Relaxed structures from a DFT study of amorphous Ta4N

They can include metastable forms and reference structures, such as a clean host or a free molecule. Learned potentials proposed many of the starting structures, and made any amorphous part.

A host's cell (20 N and 80 Ta atoms), relaxed in r2SCAN with forces of up to 0.26 eV/Å left:
100
Lattice="11.1799 0.1747 0.0369 0.1764 11.8456 -0.1034 0.0359 -0.104 11.9278" pbc="T T T"
Ta 8.943 4.371 0.126
Ta 1.749 7.328 0.21
Ta 3.51 4.899 0.278
Ta 4.39 9.592 0.301
Ta 5.026 2.138 0.403
Ta 6.6 11.523 0.663
Ta 7.92 6.742 0.784
Ta 1.971 2.348 0.869
Ta 10.102 9.115 1.094
Ta 8.299 1.764 1.226
Ta 11.22 11.988 1.173
Ta 3.449 0.305 1.557
Ta 1.977 9.861 1.736
N 6.059 6.813 1.823
Ta 6.003 4.57 1.946
Ta 10.325 6.2 1.907
Ta 10.799 3.224 1.984
Ta 6.713 8.88 2.069
N 3.963 5.086 2.439
Ta 4.024 7.376 2.415
Ta 1.839 5.109 2.663
Ta 8.667 11.107 2.7
N 6.55 10.997 2.796
Ta 3.874 3.014 2.918
Ta 4.601 10.242 3.027
N 1.609 3.109 3.08
Ta 6.156 1.379 3.18
Ta 8.452 3.918 3.249
Ta 0.756 7.755 3.154
Ta 1.361 1.095 3.392
Ta 9.09 8.567 3.635
Ta 7.046 6.456 3.741
Ta 9.734 1.418 3.831
Ta 0.175 10.503 3.842
N 2.481 6.776 3.901
Ta 0.085 3.625 4.622
Ta 4.207 5.686 4.713
Ta 9.748 6.181 4.819
Ta 2.792 8.663 4.933
Ta 6.619 10.788 4.932
Ta 6.186 3.667 4.994
N 7.915 5.011 5.049
Ta 3.269 11.774 5.025
N 4.506 10.028 5.102
Ta 5.53 8.176 5.196
Ta 2.69 2.83 5.372
Ta 7.743 1.419 5.633
Ta 1.395 6.019 5.644
Ta 10.948 8.62 5.918
Ta 9.258 10.892 5.941
Ta 0.207 0.896 6.12
N 11.337 10.749 6.053
Ta 8.069 8.391 6.2
Ta 9.153 3.71 6.378
Ta 5.211 1.372 6.494
Ta 6.848 5.908 6.742
Ta 4.165 4.072 7.168
Ta 3.841 7.173 7.235
Ta 4.463 10.284 7.17
Ta 1.019 3.574 7.442
Ta 1.603 10.325 7.43
N 1.103 5.689 7.638
Ta 10.079 6.201 7.614
N 10.573 2.469 7.73
Ta 2.853 1.031 7.822
Ta 7.118 11.072 7.904
N 8.053 7.262 7.966
Ta 7.021 3.496 8.113
Ta 9.046 1.175 8.161
N 4.961 0.238 8.269
Ta 0.935 7.793 8.295
N 9.223 11.003 8.407
Ta 6.169 8.3 8.607
Ta 9.316 8.993 8.69
Ta 0.434 0.927 9.026
Ta 4.883 5.606 9.198
Ta 5.048 2.033 9.376
Ta 10.037 3.862 9.378
Ta 1.93 5.64 9.531
Ta 7.814 6.105 9.697
Ta 3.354 8.487 9.718
Ta 2.344 2.919 10.024
N 8.065 4.026 10.043
Ta 5.261 11.02 10.007
N 5.386 8.873 10.439
Ta 7.645 1.892 10.533
Ta 0.528 9.497 10.627
N 4.285 3.422 10.745
N 3.484 6.48 10.7
Ta 9.266 11.338 10.678
Ta 10.301 6.959 10.83
N 9.622 9.175 10.831
N 0.227 11.595 10.765
Ta 2.471 11.571 10.886
Ta 6.24 4.181 11.107
Ta 7.504 8.959 11.162
Ta 10.637 1.987 11.35
N 2.427 9.289 11.508
Ta 5.379 6.942 11.69
Ta 0.629 4.507 11.768

A host's cell (20 N and 80 Ta atoms), relaxed in r2SCAN with forces of up to 0.23 eV/Å left:
100
Lattice="12.0705 0.1429 -0.2623 0.1474 11.5108 0.1543 -0.2724 0.1567 11.4049" pbc="T T T"
N 10.386 4.509 -0.013
Ta 9.824 9.551 0.269
Ta 9.661 0.92 0.46
N 0.081 6.494 0.503
Ta 4.096 7.402 0.499
Ta 2.289 1.742 1.054
Ta 4.933 0.442 1.191
Ta 6.334 5.115 1.216
N 8.267 6.135 1.2
Ta 10.303 6.96 1.165
Ta 7.084 8.063 1.162
Ta 2.581 10.127 1.235
Ta 3.229 4.724 1.43
Ta 7.335 2.181 1.475
Ta 0.374 4.501 1.49
Ta 7.661 10.754 1.549
Ta 9.66 3.819 1.922
Ta 1.422 7.329 1.95
Ta 11.938 1.447 2.049
Ta 11.973 10.096 2.073
N 3.299 8.272 2.307
Ta 4.713 2.615 2.686
Ta 4.979 9.621 2.682
Ta 8.187 6.336 3.23
Ta 4.884 6.95 3.178
Ta 9.636 9.134 3.23
Ta 9.46 1.024 3.297
Ta 3.078 0.273 3.432
N 6.272 5.332 3.494
Ta 2.108 2.736 3.678
Ta 11.09 6.483 3.664
N 8.344 10.749 3.833
Ta 6.44 0.451 3.882
Ta 11.568 3.505 3.922
Ta 1.635 5.317 3.865
Ta 7.107 3.423 4.01
Ta 2.358 8.972 4.143
N 0.991 7.351 4.164
Ta 7.074 8.968 4.335
Ta 4.311 4.72 4.471
Ta 0.331 11.233 4.974
Ta 9.31 4.487 5.203
Ta 11.783 8.753 5.278
N 2.433 10.815 5.292
N 6.672 1.868 5.455
Ta 4.625 2.218 5.521
Ta 6.771 5.965 5.606
Ta 4.621 10.625 5.606
Ta 9.234 7.492 5.652
Ta 4.594 7.851 5.926
N 11.323 3.57 5.976
Ta 9.307 10.548 6.037
Ta 10.489 1.642 6.113
Ta 2.055 6.706 6.113
Ta 1.604 3.384 6.248
Ta 11.487 5.669 6.391
Ta 2.397 0.659 6.847
N 8.688 1.03 6.797
Ta 2.186 9.445 6.936
Ta 6.727 0.306 7.129
N 4.554 0.571 7.065
Ta 7.611 2.955 7.055
Ta 4.504 4.986 7.199
Ta 7.041 8.777 7.226
N 6.635 5.132 7.484
N 10.465 6.983 7.668
Ta 11.874 10.553 7.803
Ta 8.642 5.736 7.908
N 5.2 8.067 7.901
Ta 10.581 3.558 8.007
N 8.304 10.338 7.994
Ta 1.631 5.065 8.32
Ta 0.402 7.672 8.331
Ta 4.252 2.419 8.362
Ta 4.704 10.19 8.386
Ta 9.745 8.75 8.45
N 2.269 1.911 8.648
Ta 3.318 7.434 8.613
Ta 0.287 1.334 8.71
Ta 9.353 0.535 8.818
N 7.848 7.775 8.884
Ta 6.341 4.42 9.386
Ta 10.931 5.792 9.713
Ta 5.829 7.385 9.795
Ta 2.052 9.535 9.871
Ta 7.442 9.728 9.941
Ta 3.943 5.225 10.107
Ta 3.005 0.569 10.199
Ta 6.581 1.137 10.203
Ta 1.791 3.38 10.292
Ta 8.689 3.518 10.296
Ta 8.251 6.63 10.592
Ta 1.544 6.376 10.731
Ta 11.761 8.738 10.702
Ta 11.269 2.815 10.811
N 8.343 11.337 10.825
N 6.653 3.23 11.07
Ta 4.929 9.971 11.099
Ta 0.073 11.449 11.235
Ta 4.578 2.931 11.274

A host's cell (20 N and 80 Ta atoms), relaxed in r2SCAN with forces of up to 0.22 eV/Å left:
100
Lattice="11.2213 0.068 -0.0303 0.0687 11.5774 -0.05 -0.0259 -0.0504 12.1543" pbc="T T T"
Ta 1.265 5.64 0.029
Ta 4.769 2.285 0.166
Ta 4.297 9.64 0.153
N 8.671 0.797 0.308
N 9.592 3.347 0.545
Ta 3.958 5.043 0.608
Ta 6.076 6.984 0.605
Ta 8.479 8.72 0.618
N 6.336 9.194 0.626
N 0.455 11.396 0.681
N 2.915 1.662 1.049
Ta 8.984 5.468 0.96
Ta 6.926 11.537 1.006
Ta 3.132 7.53 1.193
N 6.584 2.136 1.252
Ta 11.161 7.794 1.506
Ta 1.736 9.948 1.633
Ta 6.292 4.206 1.847
Ta 11.161 3.884 1.904
Ta 8.678 2.144 1.986
Ta 3.79 0.116 2.221
Ta 1.098 1.308 2.162
N 9.345 7.235 2.221
N 8.289 10.17 2.224
Ta 10.346 10.832 2.32
Ta 3.202 3.32 2.48
N 1.771 8.102 2.656
Ta 5.994 9.167 2.682
Ta 7.564 6.491 2.943
N 5.872 11.315 2.868
Ta 1.86 6.009 3.213
Ta 4.754 6.377 3.158
Ta 5.808 1.865 3.278
Ta 8.783 8.739 3.757
Ta 7.855 0.03 3.881
N 6.367 5.109 3.912
Ta 10.237 5.884 3.91
Ta 3.356 8.753 3.968
Ta 10.376 1.745 4.205
Ta 0.433 8.482 4.198
Ta 8.081 3.694 4.388
N 10.234 3.875 4.416
Ta 1.638 11.129 4.371
Ta 3.169 1.727 4.703
Ta 1.232 3.782 4.655
Ta 5.099 11.047 4.83
Ta 4.897 4.043 4.892
N 4.733 7.492 5.027
Ta 10.168 10.671 5.327
Ta 6.723 6.768 5.486
N 3.368 10.034 5.62
Ta 3.367 6.071 5.762
Ta 7.426 9.775 6.032
Ta 5.559 1.887 6.401
Ta 0.723 6.391 6.379
Ta 9.484 7.921 6.413
Ta 8.472 1.313 6.476
Ta 1.552 9.379 6.646
Ta 0.436 1.104 6.681
Ta 10.455 3.745 6.722
Ta 4.707 8.717 6.7
N 8.092 6.372 6.977
Ta 3.268 0.053 7.063
Ta 2.67 3.318 7.079
Ta 7.575 4.229 7.091
Ta 5.024 4.641 7.835
N 2.046 1.375 8.082
Ta 9.703 10.718 8.084
Ta 6.265 11.188 8.11
Ta 2.965 7.106 8.197
Ta 6.581 7.051 8.325
Ta 9.541 5.877 8.422
N 8.056 0.595 8.522
Ta 0.178 8.303 8.738
N 10.567 4.041 8.874
N 4.955 8.293 8.91
Ta 9.483 2.12 9.037
Ta 6.637 2.223 9.088
Ta 1.009 5.484 9.23
Ta 1.055 11.396 9.181
Ta 3.803 1.697 9.278
Ta 0.954 2.646 9.306
Ta 3.613 9.86 9.327
Ta 8.681 8.669 9.514
N 10.252 0.165 10.046
Ta 3.341 4.318 9.973
Ta 8.262 11.417 10.506
Ta 4.305 6.931 10.589
Ta 6.312 9.088 10.585
Ta 5.916 4.54 10.737
Ta 7.865 6.295 10.703
Ta 5.262 0.058 10.819
Ta 10.279 4.213 10.954
Ta 10.441 7.129 10.997
Ta 1.806 8.38 11.027
Ta 10.782 9.977 11.398
Ta 7.773 2.611 11.637
Ta 2.278 0.142 11.683
Ta 10.59 1.424 11.744
Ta 1.85 2.979 11.935

A host's cell (20 N and 80 Ta atoms), relaxed in r2SCAN with forces of up to 0.28 eV/Å left:
100
Lattice="11.5789 -0.1724 -0.1049 -0.1708 11.8769 -0.0266 -0.1049 -0.0261 11.5156" pbc="T T T"
Ta 4.163 2.645 0.022
Ta 2.825 9.235 0.035
Ta 8.396 9.44 0.08
Ta 6.755 1.089 0.235
Ta 4.113 11.677 0.153
Ta 11.363 5.185 0.314
Ta -0.074 8.65 0.515
Ta 9.519 2.464 0.61
Ta 1.297 2.426 0.925
N 7.826 5.507 0.968
Ta 6.545 3.798 1.161
Ta 5.418 8.644 1.192
Ta 1.262 11.375 1.168
Ta 2.47 6.55 1.37
Ta 9.15 7.055 1.375
N 3.223 2.565 1.892
N 1.2 5.049 1.937
N 3.435 8.559 1.982
Ta 6.691 11.013 2.082
Ta 10.256 9.892 2.288
Ta 6.474 6.283 2.402
Ta 10.954 0.969 2.518
Ta 9.064 4.491 2.526
Ta 5.073 1.596 2.595
Ta 8.04 1.751 2.674
Ta 3.779 4.352 2.901
Ta 1.545 8.845 2.889
Ta 3.57 10.743 2.868
Ta -0.116 6.616 3.082
Ta 0.139 3.751 3.227
N 9.826 7.936 3.205
Ta 7.707 8.725 3.203
Ta 2.263 1.677 3.56
N 5.319 11.582 3.584
Ta 4.111 7.516 3.704
N 5.241 5.705 4.001
Ta 0.651 11.249 4.114
Ta 6.453 3.824 4.189
Ta 9.157 11.433 4.287
N 0.784 5.265 4.5
Ta 8.909 6.569 4.536
Ta 5.592 9.782 4.641
N 2.852 0.056 4.829
Ta 11.097 8.59 4.813
Ta 6.685 0.714 4.962
Ta 8.94 2.824 5.027
Ta 1.842 6.873 5.333
Ta 4.274 2.184 5.399
Ta 11.252 1.577 5.541
Ta 1.97 3.809 5.501
Ta 6.446 6.92 5.498
Ta 2.589 9.865 5.518
Ta 10.784 4.865 5.779
Ta 4.377 5.049 5.834
Ta 8.118 9.477 6.044
N 6.442 4.996 6.427
N 8.174 7.382 6.589
Ta 11.14 10.567 6.651
Ta 2.103 0.728 6.774
Ta 8.737 0.437 6.9
Ta 4.338 8.019 6.85
N 6.264 0.826 7.035
Ta 6.545 2.932 7.053
N 0.859 5.223 7.107
Ta 10.095 7.784 7.264
Ta 6.006 10.668 7.302
Ta 8.313 5.433 7.371
N 1.615 10.506 7.472
Ta 1.507 8.421 7.713
Ta 9.419 2.988 7.919
Ta 0.814 3.154 7.899
Ta 2.615 5.707 8.022
Ta 3.722 3.111 8.269
Ta 11.082 0.562 8.445
N 3.407 0.842 8.364
Ta 5.553 5.618 8.388
Ta 7.061 8.094 8.384
N 5.147 9.174 8.528
Ta 11.083 5.248 8.748
Ta 3.402 10.52 8.691
N -0.089 7.582 8.828
Ta 9.044 10.14 8.758
Ta 5.342 0.92 9.076
Ta 8.384 0.815 9.678
Ta 4.184 7.746 9.738
Ta 0.446 10.195 9.674
Ta 6.62 3.327 9.823
Ta 2.036 1.143 9.992
N 8.778 2.8 9.994
Ta 9.648 7.376 10.002
Ta 11.029 2.667 10.138
Ta 1.936 4.206 10.349
Ta 1.286 7.093 10.316
Ta 5.952 10.211 10.317
N 10.163 9.479 10.428
N 2.23 11.026 10.548
Ta 8.778 4.778 10.762
Ta 6.742 6.705 10.898
Ta 4.357 5.304 11.088
Ta 10.388 11.611 11.221
